Relaxed structures from a DFT study of pyridine adsorbed on α-cristobalite SiO2(101) with 4.9 Si-CH3 per nm²

They can include metastable forms and reference structures, such as a clean host or a free molecule. Learned potentials proposed many of the starting structures, and made any amorphous part.

A slab (C13H37NO56Si32), relaxed in r2SCAN+rVV10 with the first 40 atoms held:
139
Lattice="12.8567 0 0 -2.0524 12.6918 0 0 0 30" pbc="T T F"
H 7.08 2.814 5
H 3.353 5.987 5
H -0.375 9.16 5
H 8.755 12.333 5
H 1.73 0.184 5.474
H 10.859 3.357 5.474
H 7.132 6.53 5.474
H 3.405 9.703 5.474
O 5.86 1.102 6.332
O 2.133 4.275 6.332
O 11.262 7.448 6.332
O 7.535 10.621 6.332
Si 6.589 2.542 6.355
Si 2.862 5.715 6.355
Si -0.866 8.888 6.355
Si 8.264 12.061 6.355
Si 2.254 0.294 6.843
O 9.267 0.518 6.773
Si 11.383 3.467 6.843
O 5.539 3.691 6.773
Si 7.656 6.64 6.843
O 1.812 6.864 6.773
Si 3.929 9.813 6.843
O 10.941 10.037 6.773
O 0 2.816 6.898
O 9.129 5.989 6.898
O 5.402 9.162 6.898
O 1.675 12.335 6.898
Si 5.232 0.017 7.345
O 2.383 1.84 7.29
Si 1.505 3.19 7.345
O 11.512 5.013 7.29
Si 10.634 6.363 7.345
O 7.785 8.186 7.29
Si 6.907 9.536 7.345
O 4.058 11.358 7.29
O 7.806 2.577 7.414
O 4.078 5.75 7.414
O 0.351 8.923 7.414
O 9.48 12.096 7.414
Si 9.103 1.719 7.84
Si 5.375 4.893 7.843
Si 1.648 8.066 7.84
Si 10.777 11.239 7.841
O 10.408 2.673 7.866
O 6.681 5.845 7.865
O 2.953 9.018 7.865
O -0.774 12.191 7.865
O 5.28 0.63 8.842
O 1.549 3.803 8.843
O 10.684 6.979 8.843
O 6.952 10.159 8.839
O 8.891 1.115 9.318
O 5.165 4.302 9.327
O 1.43 7.463 9.317
O 10.565 10.64 9.322
Si 4.745 0.355 10.339
Si 1.027 3.525 10.344
O 9.409 5.264 10.347
Si 10.157 6.693 10.34
O 5.687 8.428 10.331
Si 6.422 9.864 10.335
O 0.275 2.097 10.365
O 1.935 11.622 10.357
O 11.012 0.582 10.813
Si 9.547 1.257 10.784
O 3.715 1.519 10.764
O 7.282 3.766 10.819
Si 5.814 4.441 10.798
O -0.009 4.685 10.777
O 3.555 6.933 10.794
Si 2.092 7.613 10.78
O 9.117 7.848 10.777
O -0.176 10.1 10.817
Si -1.639 10.782 10.791
O 5.38 11.013 10.784
O 9.696 2.807 11.224
O 2.247 9.165 11.211
O -1.485 12.331 11.234
Si 12.499 0.972 11.346
Si 8.777 4.142 11.332
O 5.961 5.988 11.254
Si 5.039 7.327 11.332
Si 1.315 10.491 11.339
O 5.96 0.376 11.411
O 2.241 3.559 11.413
O 11.364 6.719 11.421
O 7.635 9.894 11.409
O 8.58 0.501 11.831
O 4.86 3.672 11.846
O 1.126 6.868 11.835
O 10.251 10.025 11.839
Si 3.552 2.708 11.864
Si -0.165 5.886 11.86
Si 8.952 9.053 11.854
Si 5.225 12.225 11.856
C 12.406 1.55 13.097
C 8.702 4.727 13.08
C 4.921 7.963 13.055
H 4.18 8.764 13.083
C 1.236 11.055 13.094
H 11.574 2.249 13.205
H 7.912 5.474 13.172
H 0.409 11.758 13.217
H 0.458 2.059 13.423
H 9.636 5.179 13.417
H 5.862 8.36 13.437
H 2.148 11.557 13.417
C 3.379 2.065 13.576
C -0.309 5.264 13.588
C 8.774 8.427 13.579
C 5.064 11.623 13.59
H 2.558 1.355 13.672
H 8.463 3.893 13.745
H 11.767 4.513 13.703
H 4.583 7.171 13.726
H 7.953 7.717 13.68
H 4.239 10.924 13.721
H 12.226 0.706 13.766
H 1.058 10.205 13.756
H 4.298 1.549 13.868
H 0.641 4.815 13.889
H 9.695 7.924 13.884
H 5.985 11.116 13.887
H 3.217 2.893 14.272
H -0.522 6.088 14.274
H 8.598 9.255 14.27
H 4.91 12.465 14.268
H 5.578 4.059 14.459
C 5.303 4.878 15.117
N 3.993 5.071 15.294
H 7.328 5.465 15.534
C 6.279 5.67 15.711
C 3.623 6.085 16.078
H 2.553 6.225 16.203
C 5.879 6.723 16.521
C 4.521 6.938 16.707
H 6.613 7.366 16.993
H 4.16 7.751 17.325

A slab (C13H37NO56Si32), relaxed in r2SCAN+rVV10 with the first 40 atoms held:
139
Lattice="12.8567 0 0 -2.0524 12.6918 0 0 0 30" pbc="T T F"
H 7.08 2.814 5
H 3.353 5.987 5
H -0.375 9.16 5
H 8.755 12.333 5
H 1.73 0.184 5.474
H 10.859 3.357 5.474
H 7.132 6.53 5.474
H 3.405 9.703 5.474
O 5.86 1.102 6.332
O 2.133 4.275 6.332
O 11.262 7.448 6.332
O 7.535 10.621 6.332
Si 6.589 2.542 6.355
Si 2.862 5.715 6.355
Si -0.866 8.888 6.355
Si 8.264 12.061 6.355
Si 2.254 0.294 6.843
O 9.267 0.518 6.773
Si 11.383 3.467 6.843
O 5.539 3.691 6.773
Si 7.656 6.64 6.843
O 1.812 6.864 6.773
Si 3.929 9.813 6.843
O 10.941 10.037 6.773
O 0 2.816 6.898
O 9.129 5.989 6.898
O 5.402 9.162 6.898
O 1.675 12.335 6.898
Si 5.232 0.017 7.345
O 2.383 1.84 7.29
Si 1.505 3.19 7.345
O 11.512 5.013 7.29
Si 10.634 6.363 7.345
O 7.785 8.186 7.29
Si 6.907 9.536 7.345
O 4.058 11.358 7.29
O 7.806 2.577 7.414
O 4.078 5.75 7.414
O 0.351 8.923 7.414
O 9.48 12.096 7.414
Si 9.103 1.72 7.844
Si 5.375 4.893 7.839
Si 1.648 8.066 7.841
Si 10.778 11.239 7.84
O 10.409 2.671 7.865
O 6.68 5.845 7.865
O 2.954 9.018 7.865
O -0.774 12.192 7.865
O 5.273 0.632 8.842
O 1.551 3.798 8.846
O 10.68 6.991 8.838
O 6.957 10.147 8.842
O 8.89 1.132 9.329
O 5.155 4.288 9.316
O 1.433 7.468 9.322
O 10.565 10.639 9.32
Si 4.75 0.355 10.343
Si 1.028 3.52 10.346
O 9.42 5.248 10.311
Si 10.147 6.688 10.331
Si 6.417 9.874 10.337
O 0.28 2.09 10.372
O 5.655 8.452 10.36
O 1.946 11.618 10.366
O 11.004 0.595 10.822
Si 9.536 1.268 10.802
O 3.715 1.516 10.776
O 7.283 3.763 10.792
Si 5.819 4.441 10.778
O -0.012 4.678 10.776
O 3.546 6.928 10.82
Si 2.084 7.612 10.792
O 9.099 7.829 10.787
O -0.172 10.104 10.815
Si -1.64 10.776 10.789
O 5.388 11.044 10.75
O 5.971 5.994 11.205
O 2.239 9.161 11.235
O -1.496 12.324 11.242
Si 12.495 0.969 11.349
O 9.681 2.814 11.264
Si 8.768 4.159 11.324
Si 5.037 7.318 11.339
Si 1.314 10.494 11.348
O 5.966 0.389 11.409
O 2.238 3.554 11.422
O 11.356 6.718 11.409
O 7.63 9.892 11.411
O 8.582 0.495 11.849
O 4.857 3.695 11.835
O 1.115 6.858 11.839
O 10.251 10.009 11.828
Si 3.564 2.716 11.86
Si -0.18 5.881 11.854
Si 8.946 9.046 11.855
Si 5.221 12.224 11.857
C 8.659 4.827 13.035
C 12.403 1.543 13.103
H 7.919 5.629 13.052
C 4.962 7.867 13.1
C 1.222 11.07 13.099
H 11.598 2.275 13.199
H 4.112 8.537 13.242
H 0.39 11.768 13.208
H 0.47 2.01 13.446
H 9.604 5.234 13.399
H 5.86 8.399 13.415
H 2.13 11.578 13.427
C 3.42 2.092 13.587
C -0.35 5.25 13.578
C 8.783 8.453 13.592
H 4.231 10.808 13.605
C 5.028 11.55 13.556
H 2.637 1.343 13.702
H 8.33 4.052 13.727
H 11.695 4.53 13.679
H 7.951 7.764 13.73
H 12.178 0.7 13.761
H 4.825 7.005 13.756
H 1.041 10.225 13.767
H 4.37 1.639 13.885
H 0.578 4.757 13.879
H 9.699 7.939 13.89
H 5.954 11.062 13.87
H 3.211 2.916 14.274
H -0.532 6.074 14.272
H 8.639 9.302 14.265
H 4.806 12.357 14.257
H 9.13 0.935 14.431
C 8.77 1.739 15.067
N 7.446 1.909 15.102
H 10.73 2.354 15.7
C 9.664 2.537 15.771
C 6.976 2.905 15.854
H 5.896 3.026 15.863
C 9.159 3.568 16.552
C 7.785 3.76 16.592
H 9.824 4.214 17.113
H 7.345 4.555 17.18

A slab (C13H37NO56Si32), relaxed in r2SCAN+rVV10 with the first 40 atoms held:
139
Lattice="12.8567 0 0 -2.0524 12.6918 0 0 0 30" pbc="T T F"
H 7.08 2.814 5
H 3.353 5.987 5
H -0.375 9.16 5
H 8.755 12.333 5
H 1.73 0.184 5.474
H 10.859 3.357 5.474
H 7.132 6.53 5.474
H 3.405 9.703 5.474
O 5.86 1.102 6.332
O 2.133 4.275 6.332
O 11.262 7.448 6.332
O 7.535 10.621 6.332
Si 6.589 2.542 6.355
Si 2.862 5.715 6.355
Si -0.866 8.888 6.355
Si 8.264 12.061 6.355
Si 2.254 0.294 6.843
O 9.267 0.518 6.773
Si 11.383 3.467 6.843
O 5.539 3.691 6.773
Si 7.656 6.64 6.843
O 1.812 6.864 6.773
Si 3.929 9.813 6.843
O 10.941 10.037 6.773
O 0 2.816 6.898
O 9.129 5.989 6.898
O 5.402 9.162 6.898
O 1.675 12.335 6.898
Si 5.232 0.017 7.345
O 2.383 1.84 7.29
Si 1.505 3.19 7.345
O 11.512 5.013 7.29
Si 10.634 6.363 7.345
O 7.785 8.186 7.29
Si 6.907 9.536 7.345
O 4.058 11.358 7.29
O 7.806 2.577 7.414
O 4.078 5.75 7.414
O 0.351 8.923 7.414
O 9.48 12.096 7.414
Si 9.103 1.719 7.84
Si 5.375 4.893 7.843
Si 1.648 8.066 7.84
Si 10.777 11.239 7.841
O 10.408 2.672 7.866
O 6.681 5.845 7.865
O 2.953 9.018 7.865
O -0.774 12.191 7.865
O 5.28 0.631 8.841
O 1.549 3.804 8.842
O 10.684 6.979 8.843
O 6.951 10.16 8.839
O 8.891 1.113 9.317
O 5.164 4.302 9.327
O 1.428 7.462 9.316
O 10.565 10.638 9.322
Si 4.751 0.346 10.339
Si 1.033 3.517 10.344
O 9.424 5.25 10.345
Si 10.164 6.685 10.341
O 5.703 8.413 10.324
Si 6.428 9.854 10.335
O 0.288 2.084 10.361
O 1.949 11.608 10.351
O 11.018 0.578 10.803
Si 9.55 1.248 10.783
O 3.714 1.501 10.774
O 7.288 3.764 10.808
Si 5.818 4.434 10.797
O -0.008 4.669 10.786
O 3.561 6.93 10.783
Si 2.096 7.605 10.778
O 9.118 7.831 10.786
O -0.17 10.096 10.808
Si -1.635 10.774 10.789
O 5.379 10.993 10.794
O 9.695 2.796 11.231
O 2.247 9.155 11.218
O -1.484 12.321 11.24
Si 12.504 0.966 11.343
Si 8.781 4.135 11.329
O 5.959 5.978 11.264
Si 5.043 7.321 11.327
Si 1.319 10.485 11.335
O 5.969 0.369 11.407
O 2.251 3.553 11.409
O 11.375 6.715 11.417
O 7.644 9.888 11.404
O 8.59 0.481 11.827
O 4.87 3.654 11.842
O 1.137 6.851 11.833
O 10.26 10.009 11.836
Si 3.557 2.697 11.866
Si -0.159 5.877 11.862
Si 8.957 9.043 11.855
Si 5.229 12.213 11.857
C 4.915 7.974 13.043
C 12.405 1.55 13.091
C 8.698 4.725 13.076
H 4.195 8.795 13.051
C 1.235 11.058 13.087
H 11.577 2.254 13.192
H 7.92 5.487 13.155
H 0.414 11.767 13.203
H 0.457 2.054 13.42
H 9.636 5.162 13.422
H 5.859 8.35 13.437
H 2.15 11.554 13.413
C 3.381 2.066 13.583
C -0.307 5.264 13.593
C 8.774 8.426 13.583
C 5.065 11.625 13.596
H 2.556 1.362 13.684
H 8.435 3.898 13.74
H 11.769 4.513 13.711
H 4.544 7.199 13.716
H 7.948 7.721 13.684
H 4.236 10.933 13.734
H 12.216 0.71 13.763
H 1.048 10.212 13.753
H 4.297 1.547 13.877
H 0.642 4.816 13.898
H 9.691 7.919 13.891
H 5.982 11.114 13.897
H 3.224 2.9 14.273
H -0.52 6.091 14.274
H 8.601 9.257 14.27
H 4.918 12.473 14.268
H 5.591 4.101 14.435
C 5.304 4.916 15.095
N 3.992 5.086 15.277
H 7.321 5.539 15.502
C 6.269 5.725 15.684
C 3.607 6.094 16.062
H 2.536 6.215 16.193
C 5.854 6.772 16.494
C 4.493 6.964 16.686
H 6.578 7.428 16.962
H 4.121 7.771 17.305

A slab (C13H37NO56Si32), relaxed in r2SCAN+rVV10 with the first 40 atoms held:
139
Lattice="12.8567 0 0 -2.0524 12.6918 0 0 0 30" pbc="T T F"
H 7.08 2.814 5
H 3.353 5.987 5
H -0.375 9.16 5
H 8.755 12.333 5
H 1.73 0.184 5.474
H 10.859 3.357 5.474
H 7.132 6.53 5.474
H 3.405 9.703 5.474
O 5.86 1.102 6.332
O 2.133 4.275 6.332
O 11.262 7.448 6.332
O 7.535 10.621 6.332
Si 6.589 2.542 6.355
Si 2.862 5.715 6.355
Si -0.866 8.888 6.355
Si 8.264 12.061 6.355
Si 2.254 0.294 6.843
O 9.267 0.518 6.773
Si 11.383 3.467 6.843
O 5.539 3.691 6.773
Si 7.656 6.64 6.843
O 1.812 6.864 6.773
Si 3.929 9.813 6.843
O 10.941 10.037 6.773
O 0 2.816 6.898
O 9.129 5.989 6.898
O 5.402 9.162 6.898
O 1.675 12.335 6.898
Si 5.232 0.017 7.345
O 2.383 1.84 7.29
Si 1.505 3.19 7.345
O 11.512 5.013 7.29
Si 10.634 6.363 7.345
O 7.785 8.186 7.29
Si 6.907 9.536 7.345
O 4.058 11.358 7.29
O 7.806 2.577 7.414
O 4.078 5.75 7.414
O 0.351 8.923 7.414
O 9.48 12.096 7.414
Si 9.105 1.72 7.845
Si 5.375 4.893 7.84
Si 1.648 8.066 7.841
Si 10.777 11.239 7.839
O 10.408 2.675 7.865
O 6.681 5.845 7.865
O 2.954 9.018 7.865
O -0.774 12.19 7.865
O 5.268 0.633 8.84
O 1.551 3.818 8.837
O 10.665 6.975 8.844
O 6.956 10.145 8.844
O 8.918 1.126 9.333
O 5.16 4.291 9.318
O 1.433 7.471 9.322
O 10.555 10.639 9.316
Si 4.725 0.36 10.334
O 0.239 2.107 10.308
Si 1 3.532 10.326
Si 10.133 6.71 10.344
Si 6.417 9.877 10.34
O 9.382 5.28 10.377
O 5.663 8.452 10.369
O 1.927 11.622 10.363
O 5.375 11.044 10.741
Si 9.538 1.274 10.817
O 3.691 1.523 10.758
O 7.263 3.761 10.831
Si 5.801 4.444 10.79
O -0.031 4.693 10.765
O 3.544 6.942 10.823
Si 2.079 7.62 10.794
O 9.103 7.876 10.774
O -0.189 10.103 10.807
Si -1.649 10.793 10.783
O 11.003 0.603 10.907
O 5.958 5.994 11.223
O 2.227 9.17 11.236
O -1.48 12.348 11.201
Si 12.522 0.997 11.347
O 9.67 2.823 11.268
Si 1.293 10.498 11.346
O 5.941 0.399 11.402
O 2.203 3.548 11.413
Si 8.748 4.16 11.362
O 11.351 6.74 11.411
Si 5.033 7.325 11.35
O 7.619 9.916 11.427
O 8.549 0.507 11.842
Si 3.53 2.716 11.849
O 4.822 3.697 11.833
O 1.111 6.861 11.837
O 10.236 10.056 11.833
Si 5.194 12.227 11.837
Si -0.19 5.892 11.851
Si 8.945 9.073 11.868
C 12.59 1.636 13.076
C 8.651 4.747 13.109
C 4.953 7.884 13.106
C 1.182 11.076 13.096
H 0.599 2.282 13.225
H 7.886 5.521 13.193
H 4.133 8.594 13.231
H 0.313 11.728 13.208
H 11.697 2.225 13.292
H 5.87 8.371 13.438
H 2.061 11.635 13.419
H 9.592 5.166 13.467
C 4.963 11.554 13.536
C 3.386 2.077 13.571
C -0.366 5.267 13.575
C 8.806 8.453 13.592
H 4.103 10.885 13.571
H 8.039 11.812 13.588
H 2.603 1.327 13.678
H 11.706 4.516 13.667
H 7.952 7.795 13.745
H 12.637 0.824 13.803
H 8.368 3.924 13.77
H 4.761 7.032 13.762
H 9.711 7.893 13.84
H 1.049 10.226 13.769
H 4.334 1.621 13.865
H 0.571 4.812 13.901
H 5.837 10.985 13.856
H 9.033 1.28 14.151
H 3.177 2.892 14.267
H -0.595 6.09 14.256
H 8.743 9.293 14.29
H 4.8 12.353 14.263
C 8.262 12.297 14.535
C 9.725 0.826 14.848
N 9.128 11.669 15.332
C 10.067 1.438 16.044
H 9.638 2.395 16.319
C 9.445 12.27 16.482
C 10.978 0.804 16.879
H 10.153 11.743 17.115
H 11.281 1.246 17.82

A slab (C13H37NO56Si32), relaxed in r2SCAN+rVV10 with the first 40 atoms held:
139
Lattice="12.8567 0 0 -2.0524 12.6918 0 0 0 30" pbc="T T F"
H 7.08 2.814 5
H 3.353 5.987 5
H -0.375 9.16 5
H 8.755 12.333 5
H 1.73 0.184 5.474
H 10.859 3.357 5.474
H 7.132 6.53 5.474
H 3.405 9.703 5.474
O 5.86 1.102 6.332
O 2.133 4.275 6.332
O 11.262 7.448 6.332
O 7.535 10.621 6.332
Si 6.589 2.542 6.355
Si 2.862 5.715 6.355
Si -0.866 8.888 6.355
Si 8.264 12.061 6.355
Si 2.254 0.294 6.843
O 9.267 0.518 6.773
Si 11.383 3.467 6.843
O 5.539 3.691 6.773
Si 7.656 6.64 6.843
O 1.812 6.864 6.773
Si 3.929 9.813 6.843
O 10.941 10.037 6.773
O 0 2.816 6.898
O 9.129 5.989 6.898
O 5.402 9.162 6.898
O 1.675 12.335 6.898
Si 5.232 0.017 7.345
O 2.383 1.84 7.29
Si 1.505 3.19 7.345
O 11.512 5.013 7.29
Si 10.634 6.363 7.345
O 7.785 8.186 7.29
Si 6.907 9.536 7.345
O 4.058 11.358 7.29
O 7.806 2.577 7.414
O 4.078 5.75 7.414
O 0.351 8.923 7.414
O 9.48 12.096 7.414
Si 9.103 1.718 7.834
Si 5.379 4.894 7.84
Si 1.649 8.066 7.843
Si 10.778 11.24 7.837
O 10.404 2.676 7.866
O 6.681 5.851 7.864
O 2.953 9.018 7.865
O -0.774 12.192 7.863
O 5.288 0.647 8.834
O 1.566 3.829 8.831
O 6.951 10.176 8.828
O 10.599 6.912 8.875
O 8.903 1.075 9.297
O 5.216 4.292 9.325
O 1.436 7.475 9.326
O 10.582 10.635 9.315
Si 4.781 0.395 10.345
O 0.242 2.169 10.332
Si 1.024 3.578 10.33
Si 6.459 9.939 10.344
Si 10.178 6.774 10.432
O 5.755 8.493 10.422
O 2.003 11.65 10.395
Si 9.593 1.244 10.742
O 0.01 4.759 10.749
O 9.396 5.387 10.718
O 3.611 6.978 10.737
O 11.056 0.57 10.786
O 3.738 1.552 10.764
Si 5.851 4.472 10.797
Si 2.135 7.63 10.774
O 9.182 7.976 10.848
O -0.121 10.137 10.772
Si -1.572 10.841 10.754
O 5.399 11.082 10.765
O 7.321 3.808 10.889
O 9.753 2.812 11.106
O -1.39 12.405 11.121
O 6.004 6.025 11.218
O 2.283 9.182 11.21
Si 12.542 1 11.303
Si 5.073 7.35 11.343
Si 1.355 10.508 11.343
O 6.01 0.462 11.4
O 2.233 3.576 11.408
O 11.481 6.873 11.38
O 7.701 10.052 11.373
Si 8.817 4.081 11.454
O 8.631 0.538 11.829
Si 3.563 2.75 11.848
O 4.852 3.736 11.825
Si -0.123 5.947 11.855
O 1.223 6.859 11.857
Si 9.004 9.222 11.877
O 10.323 10.164 11.855
Si 5.256 12.284 11.85
C 12.493 1.523 13.067
C 4.896 7.881 13.099
C 1.234 11.049 13.103
H 11.782 2.338 13.216
N 8.845 4.191 13.182
H 8.196 6.163 13.232
H 4.173 8.696 13.161
H 0.39 11.733 13.219
H 0.61 1.872 13.414
H 9.379 2.178 13.483
C -0.369 5.29 13.55
H 5.832 8.228 13.537
H 2.129 11.566 13.45
C 3.43 2.119 13.573
H 11.576 4.696 13.63
H 6.154 4.755 13.598
C 8.81 8.763 13.646
C 5.085 11.662 13.574
H 12.185 0.69 13.704
H 2.686 1.331 13.68
H 4.522 7.053 13.705
H 4.248 10.973 13.69
H 0.479 4.663 13.836
H 1.06 10.19 13.755
H 4.396 1.712 13.879
C 8.245 5.322 13.929
H 7.922 8.175 13.868
H 5.996 11.133 13.863
C 9.29 3.14 13.968
H 9.687 8.203 13.977
H 8.764 9.682 14.235
H 3.177 2.928 14.263
H -0.447 6.105 14.273
H 4.945 12.492 14.27
C 6.833 4.991 14.417
H 6.433 5.846 14.967
H 6.873 4.141 15.1
C 9.116 5.656 15.114
C 9.652 3.314 15.26
H 9.176 6.682 15.452
H 10.009 2.469 15.831
C 9.699 4.652 15.787
H 10.262 4.846 16.693
